Relaxed surfaces of SrPtO3 (Pbca)

Miller indices refer to the conventional cell with roughly a = 5.6 Å, b = 10.6 Å, c = 9.4 Å. A slab's termination, or an adsorbate's site, needn't be the most stable one. Unless it was free, the lattice is the bulk crystal's, which may come from another functional.

A (112) slab (96 O, 32 Pt and 32 Sr atoms), relaxed in r2SCAN with the first 80 atoms held:
160
Lattice="12.0089 0 0 -5.1841 13.6485 0 0 0 30.8093" pbc="T T F"
Pt 3.267 3.49 12.078
O 4.215 8.24 12.13
O 8.353 9.318 12.143
Sr 5.27 5.88 12.175
O 3.905 1.587 12.293
O 8.042 6.198 12.616
Sr 6.566 1.921 12.749
Pt 8.69 4.299 12.835
O 7.057 12.127 12.776
O 1.785 10.096 12.885
Pt -3.162 11.144 12.855
O 9.338 2.377 13.045
O -1.39 10.177 12.962
Sr 4.934 13.562 12.992
O 1.48 3.458 13.063
O 0.489 12.905 13.518
Sr 6.23 9.603 13.566
Pt 2.261 11.94 13.627
O -2.686 12.987 13.594
O 0.184 6.268 13.695
O 4.049 10.957 13.706
O 6.919 4.239 13.807
Pt 1.971 5.285 13.775
Sr -1.997 7.623 13.835
O 3.744 4.32 13.883
O 7.937 0.118 14.338
O 0.079 1.2 14.356
Sr -0.701 3.664 14.409
O 5.623 7.049 14.439
Pt 7.394 6.081 14.546
O 2.448 7.129 14.516
O 9.185 5.098 14.625
Pt -4.458 12.926 14.566
Sr 2.851 1.655 14.652
O -3.809 11.027 14.785
O 5.511 1.99 15.108
Sr -1.037 11.345 15.226
Pt 6.149 0.087 15.324
O 7.888 7.907 15.258
O 0.017 8.985 15.271
Pt 0.675 7.067 15.486
O 1.623 11.817 15.538
Sr 2.678 9.457 15.583
O 5.761 12.895 15.551
O 1.313 5.164 15.701
O 5.449 9.775 16.024
O 9.649 2.055 16.184
Sr 3.974 5.498 16.157
Pt 6.098 7.876 16.243
O 4.377 0.025 16.293
Pt 11.439 1.073 16.263
O 1.202 0.105 16.371
Sr 7.526 3.49 16.4
O 6.745 5.954 16.454
O -1.112 7.035 16.471
O 3.081 2.834 16.926
Pt 4.853 1.868 17.035
O -0.094 2.915 17.003
Sr 3.638 13.18 16.974
O 6.641 0.885 17.114
O -2.408 9.845 17.103
O 4.327 7.815 17.215
Pt -0.621 8.862 17.183
Sr 7.419 11.199 17.244
O 1.152 7.897 17.292
O 5.345 3.695 17.746
O 9.496 4.777 17.764
Sr 8.715 7.24 17.817
O 3.031 10.625 17.847
O -0.144 10.706 17.924
Pt 10.143 2.854 17.974
O 6.592 8.675 18.033
Pt 4.802 9.658 17.954
Sr 0.259 5.232 18.06
O 10.792 0.955 18.193
O 2.919 5.567 18.516
Sr 1.555 1.273 18.634
Pt 3.557 3.663 18.732
O 5.296 11.484 18.666
O -2.575 12.562 18.68
O 7.784 0.015 7.948
O 5.447 1.816 8.508
Sr 8.009 2.175 8.822
Pt 0.863 13.526 8.832
O -1.356 5.603 8.987
O 1.114 11.665 8.953
O 10.69 2.413 9.237
O 7.17 12.672 9.161
Sr 3.477 11.821 9.253
Pt 11.268 0.449 9.513
O -2.522 8.427 9.479
O 1.055 6.541 9.62
Pt -0.666 7.304 9.578
Sr 7.63 10.274 9.77
O -0.967 13.56 9.796
O 6.177 6.925 9.89
Pt 5.1 8.4 10.099
O 3.283 9.355 10.065
Sr 0.516 4.233 10.182
Sr 8.612 6.133 10.208
Pt 4.638 1.792 10.336
O 2.773 2.643 10.306
O -0.092 9.174 10.308
O 9.485 0.674 10.416
O 6.442 0.902 10.481
O 5.367 10.256 10.902
O -2.472 11.256 10.949
O 8.272 3.508 10.983
Sr 2.087 0.207 11.085
Pt 10.032 2.485 11.15
O 5.067 3.597 11.172
Pt -1.879 9.285 11.173
Sr 0.191 11.57 11.229
O -0.289 1.4 11.27
O -1.397 7.386 11.405
Sr 1.674 7.76 11.676
O 2.929 12.042 11.688
O -1.485 4.289 11.906
O 2.629 5.408 11.865
Pt 3.593 10.134 11.905
O 4.196 1.745 18.945
O 8.309 2.864 18.903
Pt -1.952 10.668 18.904
O -1.288 8.76 19.121
Sr -0.033 13.042 19.133
O 3.038 13.416 19.404
O 7.114 5.754 19.539
O 1.758 3.556 19.637
Sr 1.449 9.232 19.58
Pt 3.519 11.517 19.636
Pt 8.802 4.668 19.66
Sr 4.738 6.946 19.724
O 10.562 3.645 19.827
O 4.112 9.546 19.86
O -3.726 10.546 19.907
O 0.383 6.251 20.328
O 9.349 6.48 20.393
O 4.052 4.511 20.504
Pt 2.187 5.361 20.474
O 1.733 11.628 20.501
Sr 10.222 1.02 20.602
Sr 6.308 2.92 20.627
O -1.642 11.447 20.744
Pt -3.46 12.402 20.71
O 0.648 0.229 20.919
O 2.608 7.242 21.013
Sr 6.02 10.529 21.039
O 5.77 0.612 21.19
Pt 2.307 13.498 21.231
Pt 7.566 6.704 21.297
O 4.163 12.375 21.33
O 8.144 4.74 21.572
O 6.48 8.13 21.648
Sr -1.836 8.981 21.557
O 8.18 1.55 21.823
O 0.527 9.137 21.856
Sr -1.184 4.979 21.988
Pt 0.778 7.276 21.977
O 1.377 5.338 22.301
O -0.959 7.139 22.862
